Relaxed surfaces of FeSb2 (Pnnm)

Miller indices refer to the conventional cell with roughly a = 5.8 Å, b = 6.5 Å, c = 3.1 Å. A slab's termination, or an adsorbate's site, needn't be the most stable one. Unless it was free, the lattice is the bulk crystal's, which may come from another functional.

A (101) slab (10 Fe and 20 Sb atoms), relaxed in PBEsol:
30
Lattice="6.4298 0 0 0 6.5616 0 0 0 26.2989" pbc="T T F"
Sb 4.2 2.51 7.186
Sb 5.445 5.791 7.186
Fe 6.344 1.465 7.845
Fe 3.301 4.746 7.845
Sb 2.242 0.422 8.022
Sb 0.973 3.703 8.022
Sb 5.45 0.649 9.943
Sb 4.195 3.929 9.943
Fe 0.028 2.972 10.411
Fe 3.187 6.252 10.411
Sb 2.261 1.95 10.894
Sb 0.953 5.231 10.894
Sb 5.499 2.147 12.647
Sb 4.146 5.428 12.647
Fe 3.215 1.162 13.149
Fe 0 4.443 13.149
Sb 0.931 0.176 13.652
Sb 2.284 3.457 13.652
Sb 4.168 0.374 15.405
Sb 5.476 3.655 15.405
Fe 3.243 2.633 15.888
Fe 6.402 5.914 15.888
Sb 0.98 1.675 16.356
Sb 2.235 4.956 16.356
Sb 4.188 1.901 18.276
Sb 5.457 5.182 18.276
Fe 0.086 0.858 18.454
Fe 3.129 4.139 18.454
Sb 0.985 3.094 19.113
Sb 2.23 6.375 19.113

A (111) slab (20 Fe and 40 Sb atoms), relaxed in PBEsol with the first 18 atoms held:
60
Lattice="7.1456 0 0 -2.7197 12.8383 0 0 0 26.8949" pbc="T T F"
Sb 4.258 0.053 11.335
Sb 2.899 6.473 11.335
Fe 4.426 2.451 12.186
Fe 3.066 8.87 12.186
Sb 4.593 4.849 13.037
Sb 3.234 11.268 13.037
Sb 1.021 4.235 13.335
Sb -0.339 10.654 13.335
Fe -0.507 6.274 13.447
Fe -1.867 12.693 13.447
Sb 6.471 1.893 13.559
Sb 5.112 8.313 13.559
Sb 2.899 1.279 13.858
Sb 1.539 7.698 13.858
Fe 3.066 3.677 14.709
Fe 1.706 10.096 14.709
Sb 3.234 6.075 15.56
Sb 1.874 12.494 15.56
Sb 0.164 2.355 7.763
Sb -0.887 8.299 8.094
Sb 3.869 1.85 8.2
Sb 2.479 8.183 8.227
Sb -0.724 11.818 8.241
Sb 0.818 5.716 8.399
Fe 2.254 3.721 8.518
Fe 0.887 10.031 8.495
Sb 2.855 11.629 8.707
Sb 4.262 5.222 8.761
Fe 1.719 1.174 9.198
Fe 5.85 1.226 9.61
Fe 4.422 7.647 9.658
Sb 4.61 10.001 10.425
Sb 5.991 3.6 10.457
Sb 2.462 3.041 10.819
Sb 1.032 9.395 10.842
Fe -0.487 11.478 10.838
Fe 0.859 5.04 10.922
Sb -0.654 7.041 11.039
Sb 0.51 0.442 11.108
Sb -1.523 12.106 15.787
Sb -0.36 5.507 15.856
Fe 5.273 7.507 15.973
Fe 6.619 1.07 16.057
Sb 5.1 3.153 16.053
Sb 3.67 9.506 16.076
Sb 0.141 8.948 16.438
Sb 1.522 2.547 16.47
Fe 1.71 4.9 17.237
Fe 0.282 11.322 17.285
Fe 4.413 11.374 17.697
Sb 1.87 7.326 18.134
Sb 3.277 0.918 18.188
Fe 5.245 2.516 18.4
Fe 3.878 8.826 18.377
Sb 5.314 6.832 18.496
Sb 6.856 0.73 18.654
Sb 3.654 4.365 18.668
Sb 2.263 10.697 18.695
Sb -0.126 4.249 18.801
Sb -1.177 10.193 19.132

A (011) slab (20 Fe and 40 Sb atoms), relaxed in PBEsol:
60
Lattice="9.1868 0 0 1.929 8.982 0 0 0 28.3047" pbc="T T F"
Sb 5.653 1.364 7.153
Sb 1.473 6.548 7.843
Sb 2.821 0.884 7.959
Sb 7.865 4.891 7.97
Fe 3 8.269 8.561
Sb 8.506 1.303 8.78
Fe 6.429 3.012 8.785
Sb 2.159 3.648 8.798
Sb 4.528 6.227 8.812
Sb 7.672 7.879 8.849
Fe 4.6 3.826 9.748
Fe 8.95 3.587 9.882
Fe 9.982 8.044 9.934
Fe 5.389 8.303 9.899
Sb 4.464 1.499 10.749
Sb 9.906 5.766 10.873
Sb 6.799 4.257 11
Sb 3.113 8.651 10.997
Sb 7.141 0.705 11.624
Sb 1.109 2.457 11.689
Sb 3.496 5.199 11.671
Sb 6.627 7.05 11.718
Fe 7.969 2.833 12.732
Fe 3.384 2.852 12.703
Fe 8.932 7.329 12.683
Fe 4.327 7.329 12.753
Sb 3.325 0.516 13.683
Sb 5.651 3.247 13.726
Sb 8.886 4.98 13.718
Sb 2.011 7.727 13.73
Sb 9.229 1.55 14.502
Sb 2.422 4.336 14.515
Sb 5.575 6.041 14.54
Sb 7.981 8.852 14.472
Fe 2.332 1.986 15.498
Fe 6.92 1.998 15.531
Fe 3.28 6.473 15.531
Fe 7.891 6.501 15.459
Sb 7.67 4.19 16.515
Sb 4.152 8.621 16.521
Sb 4.591 2.35 16.591
Sb 10.141 6.867 16.553
Sb 1.182 3.435 17.224
Sb 6.859 7.963 17.22
Sb 8.247 0.717 17.343
Sb 4.377 5.133 17.48
Fe 6.006 1.119 18.285
Fe 1.393 1.191 18.333
Fe 6.714 5.664 18.328
Fe 2.069 5.502 18.465
Sb 3.719 1.147 19.434
Sb 6.651 3.34 19.382
Fe 2.49 3.537 19.429
Sb 8.926 6.069 19.415
Sb 2.76 7.847 19.413
Fe 7.249 7.99 19.657
Sb 9.54 2.527 20.25
Sb 5.318 6.619 20.264
Sb 7.326 0.14 20.372
Sb 4.254 3.95 21.071

A (110) slab (8 Fe and 16 Sb atoms), relaxed in PBEsol:
24
Lattice="3.1172 0 0 0 8.6418 0 0 0 31.0825" pbc="T T F"
Sb 0 6.931 7.481
Sb 1.559 1.977 8.45
Fe 1.559 8.177 9.045
Fe 0 3.844 9.107
Sb 1.559 5.687 9.884
Sb 0 8.633 11.03
Sb 0 2.867 11.435
Sb 1.559 5.832 12.79
Fe 1.559 3.398 13.379
Fe 0 7.717 13.391
Sb 1.559 0.967 14.093
Sb 0 3.874 15.337
Sb 0 6.773 15.746
Sb 1.559 1.039 16.99
Fe 0 2.93 17.691
Fe 1.559 7.248 17.704
Sb 1.559 4.815 18.293
Sb 0 7.78 19.648
Sb 0 2.014 20.053
Sb 1.559 4.96 21.198
Fe 1.559 2.47 22.038
Fe 0 6.803 21.976
Sb 1.559 0.029 22.633
Sb 0 3.716 23.601

A (010) slab (6 Fe and 12 Sb atoms), relaxed in PBEsol:
18
Lattice="3.1172 0 0 0 5.7739 0 0 0 32.238" pbc="T T F"
Sb 1.559 1.688 7.107
Fe 0 0.036 8.214
Sb 1.559 3.986 9.014
Sb 0 1.123 10.388
Fe 1.559 2.895 11.295
Sb 0 4.659 12.253
Sb 1.559 1.801 13.584
Fe 0 0.013 14.508
Sb 1.559 4.008 15.458
Sb 0 1.121 16.78
Fe 1.559 2.9 17.73
Sb 0 4.687 18.654
Sb 1.559 1.772 19.985
Fe 0 0.009 20.943
Sb 1.559 4.01 21.85
Sb 0 1.099 23.224
Fe 1.559 2.923 24.024
Sb 0 4.575 25.131

A (210) slab (20 Fe and 40 Sb atoms), relaxed in PBEsol:
60
Lattice="3.1172 0 0 0 28.1928 0 0 0 27.4483" pbc="T T F"
Sb 1.559 1.65 6.709
Sb 1.559 15.377 7.133
Sb 0 5.452 7.825
Sb 0 19.537 7.866
Fe 0 16.75 8.514
Fe 1.559 0.04 8.643
Fe 0 2.51 8.575
Sb 0 12.264 9.02
Sb 0 26.327 9.048
Fe 1.559 6.424 9.699
Fe 1.559 20.533 9.727
Sb 1.559 3.887 9.946
Sb 1.559 8.909 9.858
Sb 1.559 23.001 9.88
Sb 1.559 18.001 9.999
Sb 0 14.842 10.352
Sb 0 0.866 10.472
Fe 0 10.573 10.943
Fe 0 24.66 10.976
Sb 0 6.341 11.723
Sb 0 20.448 11.738
Sb 1.559 12.161 12.254
Sb 1.559 26.259 12.303
Fe 1.559 14.689 12.408
Fe 1.559 0.603 12.481
Sb 1.559 3.09 12.677
Sb 1.559 17.166 12.671
Sb 0 8.986 12.969
Sb 0 23.103 13.026
Fe 0 4.73 13.724
Fe 0 18.826 13.724
Sb 0 14.55 14.423
Sb 0 0.474 14.479
Sb 1.559 6.37 14.772
Sb 1.559 20.486 14.777
Fe 1.559 8.857 14.967
Fe 1.559 22.964 15.04
Sb 1.559 11.394 15.146
Sb 1.559 25.492 15.194
Sb 0 3.119 15.725
Sb 0 17.205 15.71
Fe 0 12.993 16.472
Fe 0 27.08 16.505
Sb 0 8.594 16.976
Sb 0 22.811 17.096
Sb 1.559 19.652 17.449
Sb 1.559 5.573 17.502
Sb 1.559 0.551 17.591
Sb 1.559 14.652 17.569
Fe 1.559 3.036 17.749
Fe 1.559 17.12 17.721
Sb 0 11.325 18.4
Sb 0 25.389 18.428
Fe 1.559 9.42 18.805
Fe 0 6.95 18.873
Fe 0 20.903 18.935
Sb 0 4.008 19.623
Sb 0 18.115 19.582
Sb 1.559 22.276 20.316
Sb 1.559 7.81 20.739
